Relaxed surfaces of PbBiFeTiO6 (Imm2)

Miller indices refer to the conventional cell with roughly a = 5.4 Å, b = 5.4 Å, c = 9.4 Å. A slab's termination, or an adsorbate's site, needn't be the most stable one. Unless it was free, the lattice is the bulk crystal's, which may come from another functional.

A (110) slab (4 Bi, 4 Fe, 24 O, 4 Pb and 4 Ti atoms), relaxed in r2SCAN+U with the first 8 atoms held:
40
Lattice="7.629 0 0 0 9.1848 0 0 0 22.3314" pbc="T T F"
O 1.957 3 9.913
O 5.688 3 9.916
Bi 3.823 4.29 9.915
Pb 0.008 4.589 9.915
O 1.873 7.593 9.916
O 5.772 7.593 9.913
Bi 0.008 8.883 9.915
Pb 3.823 9.182 9.915
O 2.027 7.48 6.187
O 5.578 7.646 6.206
Pb 7.374 9.008 6.217
Bi 3.661 8.869 6.33
O 5.695 1.128 7.464
O 2.099 0.743 7.706
O 0.043 3.001 7.919
Fe 5.68 6.8 7.928
Fe 1.93 2.561 8.047
Ti 5.805 2.85 8.04
O 3.801 3.102 8.04
Ti 1.906 6.938 7.983
O 7.617 7.566 8.016
O 5.684 4.976 8.125
O 3.802 7.603 8.089
O 1.96 5.235 8.267
O 1.853 0.643 11.559
O 5.775 0.383 11.707
O 0.03 3.013 11.739
Ti 1.927 2.345 11.845
O 3.844 2.971 11.814
Fe 1.904 7.154 11.781
Ti 5.657 7.445 11.79
O 0.028 7.689 11.788
Fe 5.785 2.207 11.901
O 3.787 7.602 11.908
O 1.73 5.337 12.121
O 5.755 5.725 12.371
Bi 0.174 4.277 13.5
O 1.803 2.885 13.642
O 5.887 3.053 13.623
Pb 4.091 4.412 13.614

A (110) slab (4 Bi, 4 Fe, 24 O, 4 Pb and 4 Ti atoms), relaxed in r2SCAN+U with the first 16 atoms held:
40
Lattice="7.629 0 0 0 9.1848 0 0 0 22.3314" pbc="T T F"
O 2.027 7.48 6.188
O 5.578 7.646 6.208
Pb 7.374 9.008 6.218
Bi 3.661 8.869 6.331
O 5.695 1.128 7.465
O 2.099 0.743 7.708
O 0.043 3.001 7.92
Fe 5.68 6.8 7.93
Fe 1.93 2.561 8.048
Ti 5.805 2.85 8.041
O 3.801 3.102 8.042
Ti 1.906 6.938 7.984
O 7.617 7.566 8.018
O 5.684 4.976 8.126
O 3.802 7.603 8.09
O 1.96 5.235 8.268
Bi 3.81 4.377 9.748
Pb 0.059 4.666 9.79
O 5.656 2.889 9.9
O 1.987 3.088 9.939
O 1.878 7.591 9.89
Pb 3.741 0.005 10.005
O 5.731 7.313 9.964
Bi 0.053 8.965 10.194
O 1.747 0.715 11.465
O 5.857 0.359 11.633
O -0.001 3.069 11.682
Fe 1.939 7.026 11.747
Fe 5.765 2.217 11.836
Ti 1.918 2.446 11.834
O 3.831 2.938 11.83
Ti 5.631 7.335 11.771
O 0.064 7.609 11.873
O 3.767 7.613 11.96
O 1.807 5.226 12.059
O 5.726 5.648 12.412
Bi 0.07 4.271 13.464
O 1.729 2.879 13.628
O 5.888 3.002 13.601
Pb 4.041 4.349 13.614

A (110) slab with H added as an adsorbate (4 Bi, 4 Fe, 1 H, 24 O, 4 Pb and 4 Ti atoms, net moment 1 μB), relaxed in r2SCAN+U with the first 16 atoms held:
41
Lattice="7.629 0 0 0 9.1848 0 0 0 22.3314" pbc="T T F"
O 2.027 7.48 6.188
O 5.578 7.646 6.208
Pb 7.374 9.008 6.218
Bi 3.661 8.869 6.331
O 5.695 1.128 7.465
O 2.099 0.743 7.708
O 0.043 3.001 7.92
Fe 5.68 6.8 7.93
Fe 1.93 2.561 8.048
Ti 5.805 2.85 8.041
O 3.801 3.102 8.042
Ti 1.906 6.938 7.984
O 7.617 7.566 8.018
O 5.684 4.976 8.126
O 3.802 7.603 8.09
O 1.96 5.235 8.268
Bi 3.831 4.348 9.769
Pb 0.024 4.651 9.752
O 5.667 2.901 9.878
O 1.921 7.614 9.895
Pb 3.753 -0.001 9.969
O 1.972 3.073 9.957
O 5.706 7.252 9.967
Bi 0.062 8.988 10.254
O 1.728 0.736 11.527
O 5.898 0.182 11.694
Fe 1.977 7.068 11.745
Fe 5.751 2.114 11.83
O 0.001 3.158 11.779
Ti 5.644 7.318 11.764
Ti 1.898 2.486 11.871
O 3.798 3.036 11.854
O 0.116 7.549 11.858
O 3.793 7.559 12.012
O 1.873 5.278 12.21
O 5.812 5.607 12.471
Bi 0.113 4.443 13.439
Pb 3.85 4.464 13.584
O 1.784 2.972 13.674
O 5.872 2.971 13.827
H 5.961 2.297 14.511

A (110) slab with H added as an adsorbate (4 Bi, 4 Fe, 1 H, 24 O, 4 Pb and 4 Ti atoms, net moment 1 μB), relaxed in r2SCAN+U with the first 16 atoms held:
41
Lattice="7.629 0 0 0 9.1848 0 0 0 22.3314" pbc="T T F"
O 2.027 7.48 6.188
O 5.578 7.646 6.208
Pb 7.374 9.008 6.218
Bi 3.661 8.869 6.331
O 5.695 1.128 7.465
O 2.099 0.743 7.708
O 0.043 3.001 7.92
Fe 5.68 6.8 7.93
Fe 1.93 2.561 8.048
Ti 5.805 2.85 8.041
O 3.801 3.102 8.042
Ti 1.906 6.938 7.984
O 7.617 7.566 8.018
O 5.684 4.976 8.126
O 3.802 7.603 8.09
O 1.96 5.235 8.268
Bi 3.801 4.342 9.771
Pb 0.064 4.61 9.834
O 1.796 7.662 9.848
O 5.655 2.86 9.9
O 1.98 3.074 9.93
Pb 3.615 0.069 10.04
O 5.947 7.318 9.995
Bi 0.029 8.918 10.009
O 1.733 0.753 11.447
O 5.86 0.3 11.747
O 7.585 3.025 11.72
Fe 2.067 6.772 11.685
O 3.838 2.938 11.84
Ti 5.603 7.406 11.798
O 3.803 7.608 11.821
Fe 5.763 2.172 11.868
Ti 1.899 2.475 11.886
O 0.152 7.71 12.022
O 1.74 4.966 12.11
O 5.753 5.746 12.529
H 0.354 8.471 12.586
Bi 0.1 4.223 13.531
O 5.864 2.968 13.628
Pb 4.088 4.343 13.636
O 1.69 2.749 13.693

A (110) slab with H added as an adsorbate (4 Bi, 4 Fe, 1 H, 24 O, 4 Pb and 4 Ti atoms, net moment 1 μB), relaxed in r2SCAN+U with the first 16 atoms held:
41
Lattice="7.629 0 0 0 9.1848 0 0 0 22.3314" pbc="T T F"
O 2.027 7.48 6.188
O 5.578 7.646 6.208
Pb 7.374 9.008 6.218
Bi 3.661 8.869 6.331
O 5.695 1.128 7.465
O 2.099 0.743 7.708
O 0.043 3.001 7.92
Fe 5.68 6.8 7.93
Fe 1.93 2.561 8.048
Ti 5.805 2.85 8.041
O 3.801 3.102 8.042
Ti 1.906 6.938 7.984
O 7.617 7.566 8.018
O 5.684 4.976 8.126
O 3.802 7.603 8.09
O 1.96 5.235 8.268
Bi 3.803 4.329 9.785
Pb 0.068 4.614 9.842
O 5.652 2.861 9.902
O 1.981 3.066 9.931
O 1.782 7.653 9.855
O 5.982 7.322 9.996
Bi 0.002 8.892 9.981
Pb 3.589 0.063 10.056
O 1.745 0.75 11.473
O 7.588 3.034 11.718
O 5.789 0.301 11.753
O 3.837 2.936 11.848
Fe 1.9 6.806 11.766
Ti 5.55 7.418 11.805
O 3.768 7.553 11.755
Fe 5.749 2.174 11.876
Ti 1.898 2.467 11.891
O 1.808 4.962 12.126
O 0.113 7.781 12.096
O 5.74 5.765 12.549
H 0.268 8.582 12.618
Bi 0.097 4.195 13.549
O 5.865 2.976 13.634
Pb 4.077 4.384 13.624
O 1.659 2.722 13.704

A (110) slab with H added as an adsorbate (4 Bi, 4 Fe, 1 H, 24 O, 4 Pb and 4 Ti atoms, net moment 1 μB), relaxed in r2SCAN+U with the first 16 atoms held:
41
Lattice="7.629 0 0 0 9.1848 0 0 0 22.3314" pbc="T T F"
O 2.027 7.48 6.188
O 5.578 7.646 6.208
Pb 7.374 9.008 6.218
Bi 3.661 8.869 6.331
O 5.695 1.128 7.465
O 2.099 0.743 7.708
O 0.043 3.001 7.92
Fe 5.68 6.8 7.93
Fe 1.93 2.561 8.048
Ti 5.805 2.85 8.041
O 3.801 3.102 8.042
Ti 1.906 6.938 7.984
O 7.617 7.566 8.018
O 5.684 4.976 8.126
O 3.802 7.603 8.09
O 1.96 5.235 8.268
Pb 3.825 0.096 9.789
Bi 3.814 4.313 9.835
Pb 0.043 4.629 9.773
O 5.668 2.842 9.877
O 1.973 3.029 9.938
O 1.98 7.709 9.887
O 5.544 7.233 9.997
Bi 0.183 9.103 10.274
O 1.728 0.753 11.579
O 5.903 0.173 11.713
O 0.013 3.194 11.747
Fe 1.97 6.96 11.662
Ti 5.762 7.364 11.755
O 0.11 7.497 11.76
Fe 5.766 2.118 11.913
Ti 1.903 2.542 11.919
O 3.797 2.963 11.882
O 2.13 5.194 11.85
O 3.712 7.742 12.288
O 5.697 5.719 12.528
H 3.595 8.626 12.659
Bi 7.534 4.282 13.558
O 1.708 2.95 13.694
Pb 3.971 4.378 13.669
O 5.872 3.064 13.774

A (110) slab with H added as an adsorbate (4 Bi, 4 Fe, 1 H, 24 O, 4 Pb and 4 Ti atoms, net moment 1 μB), relaxed in r2SCAN+U with the first 16 atoms held:
41
Lattice="7.629 0 0 0 9.1848 0 0 0 22.3314" pbc="T T F"
O 2.027 7.48 6.188
O 5.578 7.646 6.208
Pb 7.374 9.008 6.218
Bi 3.661 8.869 6.331
O 5.695 1.128 7.465
O 2.099 0.743 7.708
O 0.043 3.001 7.92
Fe 5.68 6.8 7.93
Fe 1.93 2.561 8.048
Ti 5.805 2.85 8.041
O 3.801 3.102 8.042
Ti 1.906 6.938 7.984
O 7.617 7.566 8.018
O 5.684 4.976 8.126
O 3.802 7.603 8.09
O 1.96 5.235 8.268
Bi 3.827 4.379 9.746
Pb 0.045 4.655 9.777
O 5.673 2.883 9.909
O 1.946 3.107 9.925
O 5.728 7.296 9.945
O 1.898 7.654 9.852
Pb 3.739 9.12 10.021
Bi 0.132 8.903 10.183
O 1.755 0.817 11.463
O 5.789 0.272 11.741
Ti 1.871 2.533 11.786
O 3.798 2.99 11.789
O 7.577 2.98 11.826
Fe 1.983 6.78 11.764
Ti 5.679 7.35 11.755
O 0.065 7.533 11.806
Fe 5.697 2.145 11.874
O 3.84 7.402 11.949
O 1.721 4.901 12.238
O 5.886 5.589 12.485
Bi 7.44 4.382 13.456
O 5.731 2.97 13.619
Pb 3.91 4.378 13.613
O 1.906 2.694 13.799
H 1.878 1.849 14.26
